Relaxed structures: Fm-3m Pt(100) on P4/nmm BiOCl(001)

10 cells of Pt(100) on 5 of BiOCl(001), with [021] along [120]; the film is strained by −1.1% and −1.1% in the plane and +1.8% along its normal. The learned potential PET-MAD placed the film on the substrate, for up to three pairs of terminations. DFT then relaxed up to 6 Å on each side of the interface, with the rest of the substrate held and the rest of the film rigid, and the same atoms of each slab alone.

The interface (Bi30Cl30O30Pt60), relaxed in r2SCAN+rVV10:
150
Lattice="3.8929 7.7858 0 -7.7858 3.8929 0 0 0 46.08" pbc="T T F"
Cl -5.84 3.897 6.957
Cl -1.947 3.897 6.957
Cl 1.946 3.897 6.957
Cl -1.947 7.79 6.957
Cl 1.946 7.79 6.957
Bi -0.005 1.946 8.333
Bi -3.898 5.839 8.333
Bi -0.005 5.839 8.333
Bi -3.898 9.732 8.333
Bi -0.005 9.732 8.333
O -0.001 0.004 9.587
O -1.948 1.949 9.585
O -3.894 3.897 9.587
O -0.001 3.897 9.587
O -5.841 5.842 9.585
O -1.948 5.842 9.585
O 1.945 5.842 9.585
O -3.894 7.79 9.587
O -0.001 7.79 9.587
O -1.948 9.735 9.585
Bi -5.841 3.898 10.835
Bi -1.949 3.898 10.835
Bi 1.944 3.898 10.835
Bi -1.949 7.79 10.835
Bi 1.944 7.79 10.835
Cl -3.893 1.946 12.175
Cl 0 1.947 12.175
Cl -3.893 5.839 12.175
Cl 0 5.839 12.175
Cl -3.893 9.732 12.175
Cl -5.839 3.893 14.35
Cl -1.947 3.893 14.35
Cl 1.947 3.893 14.35
Cl -1.947 7.786 14.35
Cl 1.947 7.786 14.35
Bi -3.893 1.946 15.68
Bi 0 1.947 15.68
Bi -3.893 5.839 15.68
Bi 0 5.839 15.68
Bi -3.893 9.732 15.68
O 0 0 16.938
O -1.947 1.946 16.938
O -3.893 3.893 16.938
O 0 3.893 16.938
O -5.839 5.839 16.938
O -1.947 5.839 16.938
O 1.947 5.839 16.938
O -3.893 7.786 16.938
O 0 7.786 16.938
O -1.946 9.732 16.938
Bi -5.839 3.893 18.196
Bi -1.947 3.893 18.196
Bi 1.947 3.893 18.196
Bi -1.947 7.786 18.196
Bi 1.947 7.786 18.196
Cl -3.893 1.946 19.527
Cl 0 1.947 19.527
Cl -3.893 5.839 19.527
Cl 0 5.839 19.527
Cl -3.893 9.732 19.527
Cl -5.839 3.893 21.702
Cl -1.947 3.893 21.702
Cl 1.947 3.893 21.702
Cl -1.947 7.786 21.702
Cl 1.947 7.786 21.702
Bi -3.892 1.947 23.044
Bi 0.007 1.939 23.03
Bi -3.884 5.845 23.03
Bi -0.008 5.834 23.03
Bi -3.898 9.741 23.03
O 0 0.001 24.301
O -1.934 1.949 24.286
O -3.895 3.905 24.286
O -0.004 3.89 24.273
O -5.834 5.835 24.272
O -1.945 5.839 24.301
O 1.943 5.844 24.272
O -3.888 7.79 24.271
O 0.003 7.774 24.285
O -1.957 9.73 24.285
Bi -5.823 3.889 25.548
Bi -1.95 3.876 25.549
Bi 1.947 3.893 25.509
Bi -1.942 7.802 25.547
Bi 1.93 7.79 25.549
Cl -3.894 1.946 26.708
Cl 0.041 2.012 26.837
Cl 0.067 5.803 26.837
Cl -3.956 5.878 26.835
Cl -3.927 9.668 26.836
Pt 0.343 2.765 29.173
Pt 0.827 5.52 29.174
Pt -4.689 6.173 29.173
Pt -4.203 8.928 29.174
Pt -2.354 3.145 29.339
Pt -5.068 3.477 29.34
Pt 1.208 8.215 29.338
Pt -1.508 8.548 29.34
Pt -7.77 3.899 29.381
Pt -1.933 5.846 29.381
Pt -5.824 7.792 31.125
Pt -0.721 4.276 31.246
Pt -6.2 5.11 31.247
Pt 2.338 6.582 31.246
Pt -3.142 7.417 31.246
Pt -1.141 1.573 31.285
Pt -3.877 1.953 31.301
Pt -3.497 4.689 31.285
Pt -0.365 7.003 31.285
Pt -2.72 10.119 31.286
Pt 0.416 2.743 33.227
Pt -2.312 3.123 33.249
Pt -5.047 3.519 33.249
Pt -7.77 3.899 33.23
Pt 0.805 5.446 33.227
Pt -1.931 5.846 33.23
Pt -4.667 6.246 33.227
Pt 1.186 8.173 33.249
Pt -1.55 8.569 33.249
Pt -4.278 8.949 33.227
Pt -1.152 1.564 35.216
Pt -3.877 1.953 35.216
Pt -0.763 4.289 35.216
Pt -3.488 4.678 35.216
Pt -6.213 5.067 35.216
Pt 2.351 6.624 35.216
Pt -0.374 7.014 35.216
Pt -3.099 7.403 35.216
Pt -5.824 7.792 35.216
Pt -2.71 10.128 35.216
Pt 0.405 2.731 37.21
Pt -2.32 3.121 37.21
Pt -5.045 3.51 37.21
Pt -7.77 3.899 37.21
Pt 0.794 5.456 37.21
Pt -1.931 5.846 37.21
Pt -4.656 6.235 37.21
Pt 1.183 8.181 37.21
Pt -1.542 8.571 37.21
Pt -4.267 8.96 37.21
Pt -1.151 1.565 39.154
Pt -3.876 1.954 39.154
Pt -0.762 4.29 39.154
Pt -3.487 4.68 39.154
Pt -6.212 5.069 39.154
Pt 2.352 6.626 39.154
Pt -0.373 7.015 39.154
Pt -3.098 7.405 39.154
Pt -5.823 7.794 39.154
Pt -2.708 10.13 39.154

The strained slab of Fm-3m Pt(100) alone (Pt60), relaxed in r2SCAN+rVV10:
60
Lattice="3.8929 7.7858 0 -7.7858 3.8929 0 0 0 23.04" pbc="T T F"
Pt 0.411 2.729 6.611
Pt -2.315 3.118 6.611
Pt -5.04 3.508 6.611
Pt -7.765 3.897 6.611
Pt 0.8 5.454 6.611
Pt -1.925 5.844 6.611
Pt -4.65 6.233 6.611
Pt 1.189 8.179 6.611
Pt -1.536 8.569 6.611
Pt -4.261 8.958 6.611
Pt -1.147 1.56 8.555
Pt -3.872 1.95 8.556
Pt -0.758 4.285 8.555
Pt -3.483 4.675 8.556
Pt -6.208 5.064 8.555
Pt 2.356 6.621 8.556
Pt -0.369 7.01 8.556
Pt -3.094 7.4 8.556
Pt -5.819 7.789 8.556
Pt -2.704 10.125 8.556
Pt 0.409 2.727 10.535
Pt -2.316 3.116 10.535
Pt -5.041 3.506 10.535
Pt -7.766 3.895 10.535
Pt 0.799 5.452 10.535
Pt -1.926 5.841 10.535
Pt -4.651 6.231 10.535
Pt 1.188 8.177 10.535
Pt -1.537 8.566 10.535
Pt -4.262 8.956 10.535
Pt -1.148 1.559 12.514
Pt -3.873 1.948 12.514
Pt -0.758 4.284 12.514
Pt -3.484 4.673 12.514
Pt -6.209 5.062 12.514
Pt 2.356 6.619 12.514
Pt -0.369 7.009 12.514
Pt -3.094 7.398 12.514
Pt -5.819 7.787 12.514
Pt -2.705 10.123 12.514
Pt 0.409 2.726 14.507
Pt -2.316 3.115 14.507
Pt -5.041 3.505 14.507
Pt -7.766 3.894 14.507
Pt 0.799 5.451 14.507
Pt -1.926 5.84 14.507
Pt -4.651 6.23 14.507
Pt 1.188 8.176 14.507
Pt -1.537 8.566 14.507
Pt -4.262 8.955 14.507
Pt -1.147 1.56 16.452
Pt -3.872 1.95 16.452
Pt -0.757 4.285 16.452
Pt -3.483 4.675 16.452
Pt -6.208 5.064 16.452
Pt 2.357 6.621 16.452
Pt -0.368 7.01 16.452
Pt -3.093 7.4 16.452
Pt -5.818 7.789 16.452
Pt -2.704 10.125 16.452
